Relaxed surfaces of Ca6Al7O16 (I-43d)

Miller indices refer to the conventional cell with roughly a = 12.0 Å. A slab's termination, or an adsorbate's site, needn't be the most stable one. Unless it was free, the lattice is the bulk crystal's, which may come from another functional.

A (310) slab (42 Al, 36 Ca and 96 O atoms), relaxed in r2SCAN with the first 62 atoms held:
174
Lattice="11.9957 0 0 -5.9978 18.9668 0 0 0 26.2309" pbc="T T F"
O -0.424 18.566 11.134
Ca 0 11.705 11.303
O -1.199 13.89 11.327
O 3.792 14.28 11.325
O 0.669 16.099 11.504
Ca 2.999 16.546 11.502
Al 6.202 3.664 11.569
Al -2.795 13.148 11.569
Al -0.204 4.052 11.698
O -2.33 11.435 11.66
O 0.424 5.712 11.762
O 2.575 7.652 11.85
O 5.329 16.903 11.772
O 7.798 3.025 12.018
Al 2.795 13.018 11.956
O 3.423 1.204 12.228
O 0.793 2.79 12.329
Al -2.999 9.958 12.301
Ca 5.998 14.55 12.252
Al 0 14.699 12.301
O 10.196 4.294 12.441
Ca 2.999 9.908 12.45
O 1.199 13.467 12.596
O 5.204 8.982 12.72
O 2.205 18.465 12.72
O 5.204 4.295 12.831
Ca -1.656 6.638 12.775
Al 1.499 6.638 12.775
Ca 4.655 6.638 12.775
O -3.792 13.779 12.831
O -4.799 18.776 12.955
Ca 2.999 3.369 13.101
O -1.8 8.983 13.11
Al 8.997 3.319 13.25
O 0.793 10.487 13.222
Al 5.998 17.544 13.25
O 3.423 12.073 13.323
Ca 0 17.693 13.299
O 7.798 10.252 13.533
Al 2.795 0.258 13.595
O 2.575 5.625 13.701
O 0.424 7.564 13.789
O -0.669 15.341 13.779
O 9.666 1.842 13.891
Al -0.204 9.225 13.853
Al 9.201 0.129 13.982
Al 6.202 9.613 13.982
Ca -2.999 15.697 14.049
O 6.667 16.145 14.047
Ca 0 1.571 14.248
O -2.205 17.963 14.226
O 4.799 18.353 14.224
O 5.574 13.677 14.417
O 8.328 4.116 14.649
O 2.33 1.574 14.695
Ca 1.343 12.328 14.672
Al 4.498 12.328 14.672
Ca 7.654 12.328 14.672
O 5.574 10.979 14.928
Ca 5.998 4.119 15.097
O 4.799 6.304 15.12
O 9.79 6.694 15.119
O 10.79 2.396 7.601
Ca -0.014 0.29 7.675
Ca 3.021 5.101 7.807
O 0.761 4.731 7.881
O 3.61 18.929 7.892
O 3.74 2.958 7.978
Al 2.786 1.534 8.103
Al 9.35 1.642 8.088
O 5.297 5.408 8.063
O -3.435 15.173 8.131
O 6.087 13.321 8.153
Al 5.479 11.744 8.381
Al 2.85 17.361 8.36
Al 0.041 3.306 8.482
Ca 5.835 3.309 8.485
O 3.773 11.807 8.501
Ca -3.007 17.338 8.554
Al -0.552 10.183 8.695
O 1.137 1.945 8.808
O -1.82 9.008 8.867
O 1.117 10.092 8.95
O 6.544 10.579 8.923
Ca -1.546 14.286 8.929
O 8.132 2.399 8.99
O -1.144 11.764 8.956
Al 7.384 14.246 8.96
Ca 4.144 14.358 9.013
O 2.279 6.803 9.115
O 7.389 7.362 9.217
O -1.056 16.446 9.199
Ca 0.161 6.225 9.408
Al 6.081 6.182 9.378
Al 2.689 10.747 9.426
Ca -3.297 11.007 9.39
O 4.135 16.631 9.386
O -5.23 18.053 9.438
O 3.355 0.564 9.555
O 1.721 17.833 9.673
Al 8.972 7.911 9.77
O -0.713 3.838 10.016
O -3.6 13.196 9.992
O 6.343 15.165 10.029
O 3.632 9.413 10.082
Al 5.749 16.813 10.064
Al 3.254 7.675 10.191
Al 0.151 17.161 10.17
Ca 9.003 4.397 10.251
O 6.711 4.809 10.332
Ca 6.026 9.014 10.435
O 9.876 6.59 10.452
O 4.897 7.003 10.456
O 5.546 2.292 10.657
Ca 1.383 0.913 10.838
Al 4.467 0.919 10.844
Ca 7.56 0.905 10.849
O 8.342 9.162 10.907
O 2.307 11.71 10.866
O 6.715 8.463 15.23
Ca 9.014 8.947 15.297
Al 3.219 5.55 15.37
Al 6.201 15.038 15.38
Al -0.149 15.423 15.448
O 3.674 3.823 15.474
O -0.734 9.465 15.536
O 0.438 17.075 15.504
O 8.447 0.112 15.587
Al 8.812 5.421 15.771
O -4.219 14.375 15.845
O 3.423 12.655 15.972
O 0.863 14.167 16.024
Al 2.949 2.359 16.137
Al 5.964 7.15 16.145
O -1.727 15.458 16.125
Ca 8.965 2.245 16.214
Ca 0.029 7.112 16.257
O 7.181 5.867 16.405
O 5.036 15.68 16.428
O 11.15 1.314 16.536
O 8.188 10.977 16.601
Ca 4.57 17.797 16.594
Al 1.499 17.939 16.598
O 2.265 6.185 16.659
O 1.191 11.32 16.679
Ca -1.923 17.746 16.7
O 4.106 1.328 16.912
O 6.711 2.817 16.981
Al 0.049 10.052 17.038
O 9.336 4.36 17.108
Ca 5.866 10.065 17.099
Ca 3.035 14.784 17.086
Al -3.109 14.984 17.122
O 1.623 2.807 17.188
Al 5.755 1.437 17.308
Al 2.784 11.79 17.398
O 2.683 16.99 17.377
O 5.272 7.921 17.506
Al -2.637 11.796 17.542
Al 0.041 2.286 17.596
O 0.863 8.667 17.623
O 0.341 18.851 17.565
Ca 3.036 8.346 17.749
O 3.8 10.432 17.732
O -3.467 16.567 17.682
O -1.161 11.031 17.899
Ca 0.165 13.094 17.915
O -2.518 13.459 17.89
O -0.445 5.828 17.978
Ca 7.327 4.623 18.316
Ca 1.41 4.863 18.276
O 2.283 13.092 18.438
Al 10.364 4.706 18.561
O -0.531 3.299 18.817

A (100) slab (56 Al, 48 Ca and 128 O atoms), relaxed in r2SCAN with the first 94 atoms held:
232
Lattice="11.9957 0 0 0 23.9913 0 0 0 27.0157" pbc="T T F"
O 0.424 1.8 11.339
O 5.574 10.196 11.339
O 0.424 13.796 11.339
O 5.574 22.191 11.339
O 10.196 5.329 11.585
O 7.798 6.667 11.585
O 10.196 17.325 11.585
O 7.798 18.662 11.585
Al 11.791 0.204 11.804
Al 6.202 11.791 11.804
Al 11.791 12.2 11.804
Al 6.202 23.787 11.804
Al 1.499 2.999 12.008
Ca 4.655 2.999 12.008
Ca 10.339 2.999 12.008
Ca 1.343 8.997 12.008
Al 4.498 8.997 12.008
Ca 7.654 8.997 12.008
Al 1.499 14.995 12.008
Ca 4.655 14.995 12.008
Ca 10.339 14.995 12.008
Ca 1.343 20.992 12.008
Al 4.498 20.992 12.008
Ca 7.654 20.992 12.008
Al 11.791 5.794 12.213
Al 6.202 6.202 12.213
Al 11.791 17.789 12.213
Al 6.202 18.198 12.213
O 10.196 0.669 12.432
O 7.798 11.327 12.432
O 10.196 12.665 12.432
O 7.798 23.322 12.432
O 0.424 4.198 12.677
O 5.574 7.798 12.677
O 0.424 16.194 12.677
O 5.574 19.793 12.677
O 5.204 0.793 12.802
O 0.793 11.202 12.802
O 5.204 12.789 12.802
O 0.793 23.198 12.802
O 2.575 2.33 13.207
O 3.423 9.666 13.207
O 2.575 14.326 13.207
O 3.423 21.661 13.207
Ca 2.999 0 13.351
Ca 2.999 11.996 13.351
Al 8.997 0 13.508
Al 8.997 11.996 13.508
Ca 8.997 5.998 13.665
Ca 8.997 17.993 13.665
O 6.667 5.574 13.808
O 11.327 6.422 13.808
O 6.667 17.57 13.808
O 11.327 18.417 13.808
O 9.79 3.792 14.214
O 8.203 8.203 14.214
O 9.79 15.788 14.214
O 8.203 20.199 14.214
O 4.799 3.423 14.338
O 1.199 8.573 14.338
O 4.799 15.418 14.338
O 1.199 20.569 14.338
O 8.328 1.199 14.584
O 9.666 10.797 14.584
O 8.328 13.195 14.584
O 9.666 22.792 14.584
Al 3.203 2.795 14.803
Al 2.795 9.201 14.803
Al 3.203 14.79 14.803
Al 2.795 21.197 14.803
Ca 5.998 1.343 15.007
Ca 0 4.341 15.007
Al 5.998 4.498 15.007
Al 0 7.497 15.007
Ca 5.998 7.654 15.007
Ca 0 10.653 15.007
Ca 5.998 13.338 15.007
Ca 0 16.337 15.007
Al 5.998 16.494 15.007
Al 0 19.493 15.007
Ca 5.998 19.65 15.007
Ca 0 22.649 15.007
Al 8.792 2.795 15.212
Al 9.201 9.201 15.212
Al 8.792 14.79 15.212
Al 9.201 21.197 15.212
O 3.668 1.199 15.431
O 2.33 10.797 15.431
O 3.668 13.195 15.431
O 2.33 22.792 15.431
O 7.197 3.423 15.676
O 10.797 8.573 15.676
O 7.197 15.418 15.676
O 10.797 20.569 15.676
Al 2.999 17.993 7.374
Ca 2.969 12.035 7.725
Ca 3.029 23.952 7.725
O 5.265 0.26 7.936
O 0.733 11.735 7.936
O 5.211 12.363 7.936
O 0.787 23.624 7.936
O 7.151 2.568 8.36
O 10.842 9.428 8.36
O 7.159 14.636 8.37
O 10.835 21.351 8.37
O 2.282 1.967 8.504
O 3.715 10.028 8.504
O 2.224 14.074 8.496
O 3.774 21.913 8.496
O 3.793 4.67 8.593
O 2.205 7.326 8.593
O 3.64 16.821 8.602
O 2.358 19.166 8.602
Ca 0.121 13.593 8.934
Ca 5.877 22.394 8.934
Al 5.957 1.415 8.977
Ca 0.218 1.49 8.966
Ca 5.78 10.506 8.966
Al 0.041 10.581 8.977
Al 5.954 13.499 8.961
Al 8.662 15.189 8.971
Al 9.332 20.798 8.971
Al 0.044 22.488 8.961
Al 8.561 3.108 9.109
Ca 5.858 4.529 9.089
Ca 0.14 7.467 9.089
Al 9.432 8.887 9.109
Ca 5.945 16.596 9.101
Ca 0.053 19.391 9.101
Al 3.26 3.16 9.24
Al 2.738 8.835 9.24
Al 3.213 15.214 9.255
Al 2.785 20.773 9.255
O 8.297 4.746 9.5
O 9.697 7.25 9.5
O 8.225 16.756 9.551
O 9.768 19.23 9.551
O 4.836 14.643 9.734
O 1.162 21.344 9.734
O 9.821 2.184 9.755
O 4.85 2.497 9.803
O 1.148 9.499 9.803
O 8.173 9.811 9.755
O 9.77 14.198 9.813
O 8.223 21.789 9.813
Ca 2.999 5.998 10.229
O 6.752 0.468 10.258
O 11.241 11.528 10.258
O 6.68 12.505 10.257
O 11.314 23.482 10.257
Ca 8.98 12.044 10.353
Ca 9.014 23.943 10.353
Al 8.997 5.998 10.483
Al 8.997 17.993 10.483
Ca 2.999 17.993 10.598
O 2.582 3.678 10.836
O 3.416 8.318 10.836
O 2.605 15.709 10.873
O 3.393 20.278 10.873
O 5.267 5.17 11.217
O 0.731 6.826 11.217
O 5.196 17.199 11.242
O 0.802 18.788 11.242
O 2.169 3.736 15.788
O 3.828 8.26 15.788
O 2.217 15.798 15.791
O 3.781 20.189 15.791
O 5.316 5.586 16.172
O 0.682 6.409 16.172
O 5.288 17.588 16.157
O 0.71 18.399 16.157
Ca 2.999 17.993 16.417
Al 2.988 0.006 16.531
Al 3.01 11.989 16.531
Ca 8.977 0.006 16.659
Ca 9.016 11.99 16.659
O 9.456 2.261 16.766
Ca 2.999 5.998 16.777
O 8.537 9.735 16.766
O 9.502 14.302 16.763
O 8.492 21.684 16.763
O 11.502 4.143 17.212
O 6.492 7.852 17.212
O 6.782 0.812 17.267
O 11.211 11.184 17.267
O 6.822 12.822 17.257
O 11.635 16.171 17.289
O 6.359 19.816 17.289
O 11.171 23.165 17.257
O 1.744 0.711 17.508
O 4.254 11.285 17.508
O 1.79 12.75 17.518
O 4.208 23.237 17.518
Al 0.178 5.731 17.774
Al 5.82 6.265 17.774
Al 0.203 17.795 17.767
Al 5.794 18.192 17.767
Al 0.121 0.409 17.934
Ca 1.537 3.127 17.918
Ca 4.461 8.869 17.918
Al 5.877 11.587 17.934
Al 0.154 12.435 17.902
Ca 1.609 15.081 17.912
Ca 4.388 20.906 17.912
Al 5.844 23.552 17.902
Al 10.427 3.038 18.049
Al 7.567 8.958 18.049
Al 10.48 15.06 18.047
Al 7.513 20.927 18.047
Ca 7.442 3.2 18.057
Ca 10.551 8.795 18.057
Ca 7.473 15.145 18.063
Ca 10.52 20.842 18.063
O 1.686 5.192 18.415
O 4.312 6.804 18.415
O 1.813 17.372 18.424
O 4.185 18.615 18.424
O 6.992 5.271 18.515
O 11.002 6.724 18.515
O 6.953 17.228 18.536
O 11.04 18.759 18.536
O 11.632 13.867 18.648
O 6.361 22.12 18.648
O 11.563 1.829 18.658
O 6.431 10.166 18.658
O 9.289 3.743 19.099
O 8.704 8.253 19.099
O 9.331 15.776 19.076
O 8.662 20.211 19.076
Ca 8.997 5.998 19.296
Ca 8.997 17.993 19.304
Al 2.999 17.993 19.645

A (510) slab (70 Al, 60 Ca and 160 O atoms), relaxed in r2SCAN with the first 112 atoms held:
290
Lattice="11.9957 0 0 -5.9978 30.583 0 0 0 28.0076" pbc="T T F"
O 2.205 5.259 11.738
Al 0.204 15.452 11.736
Ca 5.998 1.316 11.759
Al 0 1.47 11.789
Al 2.999 9.116 11.789
O 6.422 13.395 11.798
O 7.197 5.597 11.932
O 8.573 11.46 11.952
Al -1.499 18.232 12.083
Ca 1.656 18.232 12.083
Ca 7.34 18.232 12.083
O 1.199 0.284 12.234
O -3.423 25.005 12.215
O 8.203 0.622 12.429
Al 5.998 4.411 12.377
Ca 0 4.565 12.408
Al 0.204 21.013 12.431
O 6.422 23.069 12.369
Al 2.999 27.348 12.377
Al 8.792 6.122 12.511
O -0.424 16.925 12.504
Al 5.794 21.413 12.511
Ca -2.999 27.318 12.531
O 3.668 7.729 12.609
Al 3.203 6.042 12.912
O -0.793 26.432 12.914
Ca 5.998 7.506 12.996
O 1.8 20.434 12.956
O 2.33 10.081 13.079
Ca 2.999 14.967 13.119
O -2.575 29.574 13.129
O 11.327 2.29 13.176
O 4.799 5.335 13.244
O 3.792 12.696 13.225
O 0.669 14.523 13.177
O 4.198 21.746 13.218
O -5.204 27.988 13.225
O 6.667 3.121 13.342
O 9.79 4.948 13.294
O -1.199 12.309 13.275
O 5.329 15.354 13.343
O 6.791 20.239 13.294
Al -4.498 24.114 13.26
Ca -1.343 24.114 13.26
Ca 4.341 24.114 13.26
O 4.198 26.481 13.301
Ca 8.997 2.677 13.4
O 8.328 7.563 13.44
O -2.575 18.653 13.39
Ca 0 10.138 13.523
Al 9.201 11.602 13.607
O -0.793 21.795 13.605
O 1.8 27.793 13.563
O 9.666 9.915 13.91
O 5.574 0.719 14.015
Al 2.795 11.522 14.008
Ca -2.999 20.91 13.988
Al 5.794 26.814 14.008
Ca 5.998 13.079 14.111
Al 0 13.233 14.142
O 2.205 17.022 14.09
Al 2.999 20.879 14.142
Al 0.204 27.214 14.088
O 6.422 25.158 14.151
O 7.197 17.36 14.285
O -3.423 23.222 14.304
Ca -4.655 29.995 14.436
Al -1.499 29.995 14.436
Ca 1.656 29.995 14.436
O 2.575 6.184 14.568
O 1.199 12.047 14.587
O 0.424 4.249 14.721
Al 8.997 8.528 14.73
Al 5.998 16.174 14.73
Al 6.202 2.192 14.784
O 8.203 12.385 14.781
Ca 0 16.328 14.761
Al -0.204 2.593 14.864
Ca 2.999 8.497 14.884
Al -3.203 17.884 14.864
O -0.424 28.688 14.857
O 3.668 19.492 14.961
O 7.798 1.614 15.308
O 5.204 7.611 15.267
Al 3.203 17.804 15.264
Ca 5.998 19.268 15.349
O 2.33 21.844 15.432
O 3.423 10.754 15.482
O -0.669 14.053 15.528
O 0.669 26.286 15.53
Ca 2.999 26.729 15.472
O 0.793 1.419 15.646
O 10.196 2.925 15.571
Al 1.499 5.293 15.612
Ca 4.655 5.293 15.612
Ca 10.339 5.293 15.612
O 0.793 9.168 15.578
O -2.205 16.71 15.646
O 4.799 17.097 15.597
O -1.199 24.072 15.627
O 3.792 24.459 15.578
O 10.196 7.661 15.654
O 6.667 14.884 15.695
O 5.329 27.117 15.696
O -2.575 30.416 15.743
Ca 8.997 14.44 15.752
O -3.668 19.326 15.793
O 7.798 8.973 15.916
Ca 0 21.901 15.875
O 5.204 2.975 15.958
Al -2.795 23.365 15.96
O -2.33 21.677 16.263
O 8.649 1.573 7.644
O 0.298 30.284 7.679
Ca 9.068 3.734 7.899
Al 3.29 4.44 7.868
Al -0.069 28.712 8.189
O 8.286 17.085 8.444
O -1.807 28.864 8.411
Al 7.516 0.677 8.53
O 11.099 2.827 8.459
O 9.349 5.921 8.526
Ca 10.516 0.591 8.555
Ca 4.405 0.735 8.616
O 4.223 3.061 8.561
O 4.83 19.269 8.621
Ca -3.116 22.009 8.593
O 6.607 21.76 8.749
O 7.014 4.368 8.813
O -2.293 19.863 8.828
O -0.836 22.317 8.78
O 1.828 4.198 8.862
Ca 6.157 17.221 8.915
O 0.867 27.521 8.853
O 5.155 29.052 9.007
Ca 3.404 27.673 9.15
O 3.668 16.861 9.218
Al 3.414 18.558 9.217
O 4.194 25.533 9.204
O -0.358 7.716 9.323
Al -3.242 18.523 9.315
Al 5.825 3.302 9.352
Al 0.217 3.653 9.418
Ca -0.23 20.283 9.398
O 6.332 1.61 9.494
Al 5.987 20.338 9.472
O -3.834 24.015 9.523
Al -2.759 28.023 9.527
Ca 7.492 6.328 9.625
O 2.424 30.26 9.648
Al 10.494 6.419 9.676
O 1.31 24.355 9.687
Ca 1.61 6.383 9.791
Ca 5.904 23.678 9.752
O 8.695 13.314 9.935
Ca -2.963 15.557 9.945
O 7.159 19.091 9.942
Al 2.935 15.427 9.954
O 2.157 19.36 10.026
Al 0.014 23.217 9.967
O 6.397 11.361 10.052
O -0.353 5.169 10.191
Al 2.935 24.87 10.197
O -2.348 26.539 10.194
Al 0.17 9.003 10.293
Al 5.874 9.827 10.51
Al -2.77 24.815 10.559
Ca 0.181 26.166 10.563
Ca 2.99 3.205 10.735
O 1.776 8.562 10.687
O -3.636 28.922 10.671
Al 7.559 12.437 10.841
O -0.953 14.702 10.75
O -2.601 17.783 10.833
O 3.775 0.906 10.85
O 0.734 2.777 10.898
O 6.821 8.477 10.895
Ca -1.421 12.586 10.853
O 6.775 16.253 10.93
O -1.149 24.197 10.921
O 10.736 0.619 10.962
O 5.276 3.563 11.041
O 4.254 10.026 10.998
Ca 4.345 12.444 10.957
O 4.199 14.735 10.994
O 5.182 20.815 10.967
O 0.667 21.957 11.037
Ca 5.918 29.003 11.013
O 9.519 6.909 11.095
Ca 2.99 21.518 11.067
O 3.711 23.63 11.148
O -0.8 10.011 11.24
O 1.811 16.019 11.203
O 2.364 26.318 11.153
Al 3.172 30.389 11.22
Ca 9.025 9.164 11.639
Al 5.803 15.057 11.663
O -0.423 19.54 11.699
O 3.697 28.765 11.665
Al -3.227 30.344 11.671
O 5.625 12.431 16.322
Al -0.215 8.019 16.383
Al 2.803 23.279 16.396
Ca 6.057 24.871 16.403
Al 8.976 2.094 16.527
O 0.405 6.358 16.483
Al 6.212 8.375 16.468
O 2.171 28.802 16.501
O -4.836 29.045 16.536
O 2.584 4.411 16.627
Al -0.043 25.016 16.558
Ca 3.008 2.015 16.787
Al 4.488 11.191 16.804
Ca 7.585 11.22 16.785
Ca 1.39 11.25 16.832
O 2.504 17.968 16.874
O 1.182 23.793 16.951
Al 6.176 13.951 17.136
O 0.397 16.045 17.057
Al -3.008 20.284 17.115
O -3.75 24.199 17.103
Ca -0.216 27.929 17.132
Al 5.991 27.898 17.122
O 5.544 9.842 17.206
Al -0.227 14.397 17.21
Ca 2.95 20.197 17.214
Al -3.246 29.598 17.213
O 9.678 0.708 17.31
Al 3.391 29.614 17.341
Ca 0.152 0.384 17.609
O 5.157 19.361 17.649
O 8.248 3.174 17.678
O 7.772 13.386 17.696
O -2.29 28.271 17.73
O 6.774 7.429 17.847
O 0.803 20.855 17.782
O 4.846 5.375 17.869
Ca 9.008 8.013 17.855
O 0.769 13.213 17.947
O -1.833 14.701 17.878
Ca -1.609 17.074 17.907
O -1.791 19.384 17.927
O 3.371 22.503 17.919
O -0.703 25.867 17.89
O 4.817 28.921 17.919
O 9.797 5.7 18.002
O -0.708 8.428 18.026
O 3.407 11.688 18.049
Ca 4.517 16.867 17.992
Al 1.491 17.061 18.033
O 2.211 0.374 18.13
O 4.98 14.712 18.062
O 7.668 20.835 18.128
O 6.525 26.578 18.105
Ca 5.832 3.246 18.189
Al 3.242 4.637 18.3
Al 8.521 4.679 18.433
O 5.752 23.97 18.414
Ca -2.91 26.155 18.364
Al 6.061 20.461 18.567
O 3.765 3.028 18.656
Al -0.25 19.775 18.7
O 8.175 10.068 18.838
O 0.34 18.132 18.795
Ca 0.184 6.23 18.904
Al 5.934 6.279 18.916
O 1.168 10.409 18.941
Ca 2.986 13.956 18.921
Al 8.889 14.051 18.934
O 2.648 16.168 18.922
Ca 1.23 22.704 18.991
Ca -4.194 23.002 19.045
O 2.265 5.694 19.222
Al 4.495 23.041 19.232
O 7.12 5.021 19.312
Al 6.243 25.392 19.386
Al 0.033 9.185 19.48
Ca 5.794 9.262 19.512
Al 2.761 10.991 19.59
O 5.481 21.625 19.647
Al 9.388 10.94 19.655
O -2.356 12.625 19.69
Ca 0.134 12.314 19.96
O -4.178 25.015 19.954
O 5.212 7.236 20.122
O 3.742 9.682 20.101
O -1.191 10.209 20.229
O 0.721 7.847 20.286
Ca 2.975 7.542 20.392
O 2.263 12.423 20.438

A (510) slab (70 Al, 60 Ca and 160 O atoms), relaxed in r2SCAN with the first 119 atoms held:
290
Lattice="11.9957 0 0 -5.9978 30.583 0 0 0 28.1728" pbc="T T F"
O 2.205 5.259 11.738
Al 0.204 15.452 11.736
Ca 5.998 1.316 11.759
Al 0 1.47 11.789
Al 2.999 9.116 11.789
O 6.422 13.395 11.798
O 7.197 5.597 11.932
O 8.573 11.46 11.952
Al -1.499 18.232 12.083
Ca 1.656 18.232 12.083
Ca 7.34 18.232 12.083
O 1.199 0.284 12.234
O -3.423 25.005 12.215
O 8.203 0.622 12.429
Al 5.998 4.411 12.377
Ca 0 4.565 12.408
Al 0.204 21.013 12.431
O 6.422 23.069 12.369
Al 2.999 27.348 12.377
Al 8.792 6.122 12.511
O -0.424 16.925 12.504
Al 5.794 21.413 12.511
Ca -2.999 27.318 12.531
O 3.668 7.729 12.609
Al 3.203 6.042 12.912
O -0.793 26.432 12.914
Ca 5.998 7.506 12.996
O 1.8 20.434 12.956
O 2.33 10.081 13.079
Ca 2.999 14.967 13.119
O -2.575 29.574 13.129
O 11.327 2.29 13.176
O 4.799 5.335 13.244
O 3.792 12.696 13.225
O 0.669 14.523 13.177
O 4.198 21.746 13.218
O -5.204 27.988 13.225
O 6.667 3.121 13.342
O 9.79 4.948 13.294
O -1.199 12.309 13.275
O 5.329 15.354 13.343
O 6.791 20.239 13.294
Al -4.498 24.114 13.26
Ca -1.343 24.114 13.26
Ca 4.341 24.114 13.26
O 4.198 26.481 13.301
Ca 8.997 2.677 13.4
O 8.328 7.563 13.44
O -2.575 18.653 13.39
Ca 0 10.138 13.523
Al 9.201 11.602 13.607
O -0.793 21.795 13.605
O 1.8 27.793 13.563
O 9.666 9.915 13.91
O 5.574 0.719 14.015
Al 2.795 11.522 14.008
Ca -2.999 20.91 13.988
Al 5.794 26.814 14.008
Ca 5.998 13.079 14.111
Al 0 13.233 14.142
O 2.205 17.022 14.09
Al 2.999 20.879 14.142
Al 0.204 27.214 14.088
O 6.422 25.158 14.151
O 7.197 17.36 14.285
O -3.423 23.222 14.304
Ca -4.655 29.995 14.436
Al -1.499 29.995 14.436
Ca 1.656 29.995 14.436
O 2.575 6.184 14.568
O 1.199 12.047 14.587
O 0.424 4.249 14.721
Al 8.997 8.528 14.73
Al 5.998 16.174 14.73
Al 6.202 2.192 14.784
O 8.203 12.385 14.781
Ca 0 16.328 14.761
Al -0.204 2.593 14.864
Ca 2.999 8.497 14.884
Al -3.203 17.884 14.864
O -0.424 28.688 14.857
O 3.668 19.492 14.961
O 7.798 1.614 15.308
O 5.204 7.611 15.267
Al 3.203 17.804 15.264
Ca 5.998 19.268 15.349
O 2.33 21.844 15.432
O 3.423 10.754 15.482
O -0.669 14.053 15.528
O 0.669 26.286 15.53
Ca 2.999 26.729 15.472
O 0.793 1.419 15.646
O 10.196 2.925 15.571
Al 1.499 5.293 15.612
Ca 4.655 5.293 15.612
Ca 10.339 5.293 15.612
O 0.793 9.168 15.578
O -2.205 16.71 15.646
O 4.799 17.097 15.597
O -1.199 24.072 15.627
O 3.792 24.459 15.578
O 10.196 7.661 15.654
O 6.667 14.884 15.695
O 5.329 27.117 15.696
O -2.575 30.416 15.743
Ca 8.997 14.44 15.752
O -3.668 19.326 15.793
O 7.798 8.973 15.916
Ca 0 21.901 15.875
O 5.204 2.975 15.958
Al -2.795 23.365 15.96
Ca 2.999 2.089 16.34
O -2.33 21.677 16.263
Al -0.204 7.994 16.361
Al 6.202 8.394 16.441
O 5.574 12.481 16.368
Al 2.795 23.285 16.361
O 2.205 28.784 16.443
Ca 5.998 24.842 16.464
O 8.615 1.586 7.611
Ca 8.908 3.861 7.835
O 0.279 30.192 7.763
Al -0.347 28.692 8.261
O 8.275 17.053 8.449
Al 7.504 0.643 8.509
Ca 10.485 0.965 8.512
O 10.917 3.037 8.499
O 9.274 5.995 8.52
Ca -3.047 21.943 8.498
O -2.032 28.849 8.477
Ca 4.336 0.737 8.643
O 4.294 2.858 8.594
O 4.823 19.228 8.644
O 6.697 21.627 8.629
O 6.949 4.391 8.805
O -2.268 19.805 8.813
O -0.8 22.263 8.765
O 1.661 4.403 8.888
Ca 6.147 17.162 8.926
O 0.653 27.552 8.958
O 3.641 16.824 9.203
Al 3.399 18.516 9.221
Al 5.803 3.237 9.334
O -0.418 7.756 9.316
Al -3.242 18.487 9.314
Ca 2.766 27.899 9.343
Al 0.146 3.787 9.423
Ca -0.212 20.24 9.393
Al 6.016 20.282 9.424
Al -3.239 27.914 9.371
O 6.487 1.581 9.584
O -3.783 23.821 9.589
O 2.59 30.22 9.551
Ca 7.435 6.325 9.663
Al 10.426 6.466 9.683
O 1.206 24.389 9.7
Ca 1.549 6.333 9.781
O 8.695 13.304 9.932
Al 2.907 15.379 9.943
Ca 6.093 23.318 9.925
Ca -2.961 15.534 9.957
O 7.156 19.05 9.957
O 2.183 19.371 10.043
Al -0.041 23.197 9.979
O 6.392 11.366 10.05
Al 2.803 24.882 10.174
O -2.443 26.534 10.167
O -0.488 5.231 10.306
Al 0.151 8.992 10.315
Ca 2.979 3.303 10.356
Al 5.86 9.84 10.525
Al -2.813 24.824 10.546
Ca -0.033 26.179 10.614
O 1.768 8.594 10.68
O 0.638 2.775 10.845
Al 7.557 12.433 10.842
O -0.961 14.696 10.765
O -2.601 17.771 10.84
O -3.665 28.869 10.797
O 10.8 0.526 10.909
O 3.813 0.895 10.886
O 6.785 8.478 10.907
Ca 4.332 12.454 10.946
Ca -1.422 12.573 10.857
O 6.781 16.247 10.942
O 5.256 20.979 10.882
O -1.194 24.171 10.932
O 5.298 3.573 11.039
O 4.233 10.043 10.985
O 4.196 14.745 11.003
Ca 2.985 21.525 11.035
O 0.683 21.968 11.047
O 3.74 23.713 11.043
O 9.455 6.961 11.097
O 2.326 26.381 11.089
O -0.798 10.039 11.243
O 1.808 16.026 11.205
Al 3.196 30.417 11.211
Ca 6.058 28.92 11.264
Ca 9.007 9.167 11.636
O 3.675 28.736 11.551
Al 5.799 15.053 11.664
O -0.423 19.542 11.697
Al -3.199 30.335 11.655
O 0.409 6.335 16.497
Al -0.035 25.02 16.548
Al 8.925 2.158 16.553
O 2.605 4.384 16.601
Ca 1.385 11.23 16.827
Al 4.474 11.203 16.809
Ca 7.566 11.242 16.783
O -4.643 29.146 16.757
O 4.952 29.413 16.835
O 2.48 18.018 16.877
O 1.187 23.792 16.912
O 0.404 16.028 17.052
Al -3.035 20.319 17.122
Al 6.038 27.943 17.141
O 5.54 9.855 17.195
Al 6.186 13.976 17.156
Al -0.213 14.372 17.2
Ca 3.027 20.291 17.228
O -3.859 23.942 17.157
Ca -0.033 27.943 17.162
Al 3.374 29.758 17.185
Al -3.071 29.662 17.284
O 8.129 3.39 17.491
O -4.865 26.506 17.458
Ca 0.192 0.419 17.618
O 9.355 0.837 17.586
O 7.778 13.392 17.696
O 5.19 19.548 17.659
O 6.735 7.404 17.822
Ca 9.003 8.053 17.844
O 3.525 22.516 17.755
O 4.824 5.272 17.909
O 0.793 13.204 17.941
O -1.814 14.661 17.865
Ca -1.701 16.962 17.922
O -1.779 19.381 17.898
O -0.633 25.864 17.907
O -1.99 28.505 17.911
O 9.786 5.774 18.048
O -0.702 8.422 18.006
Ca 4.577 16.867 18.021
Al 1.527 17.008 18.003
O 0.784 20.931 17.998
O 3.396 11.675 18.065
O 5.002 14.737 18.098
O 2.518 0.602 18.158
Ca 5.866 3.243 18.158
Al 3.183 4.657 18.28
O 7.77 20.868 18.254
Ca -2.824 26.357 18.349
Al 8.478 4.778 18.419
Al -0.158 19.572 18.367
Al 6.113 20.675 18.547
O 3.618 2.97 18.702
O 5.437 24.559 18.713
O 8.14 10.091 18.838
O 0.362 18.041 18.833
O 5.35 27.599 18.798
Ca 0.118 6.222 18.932
Al 5.901 6.271 18.913
O 1.156 10.407 18.949
Ca 3.004 13.937 18.92
Al 8.87 14.103 18.95
O 2.693 16.163 18.907
Al 6.299 26.148 19.047
Ca 1.39 23.019 19.092
O 2.237 5.712 19.201
Al 4.361 23.226 19.207
Ca -4.523 23.439 19.222
O 7.077 5.014 19.343
Al 2.432 1.835 19.441
Al 0.007 9.187 19.466
Ca 5.763 9.267 19.498
O 5.604 21.97 19.516
Al 2.739 10.993 19.604
Al 9.352 10.974 19.651
O -2.388 12.656 19.714
Ca 0.111 12.319 19.947
O -4.294 25.532 19.901
O 5.151 7.235 20.091
O 3.722 9.69 20.128
O -1.223 10.222 20.191
O 3.025 23.455 20.23
O 0.68 7.851 20.295
Ca 2.928 7.569 20.402
O 2.242 12.431 20.443
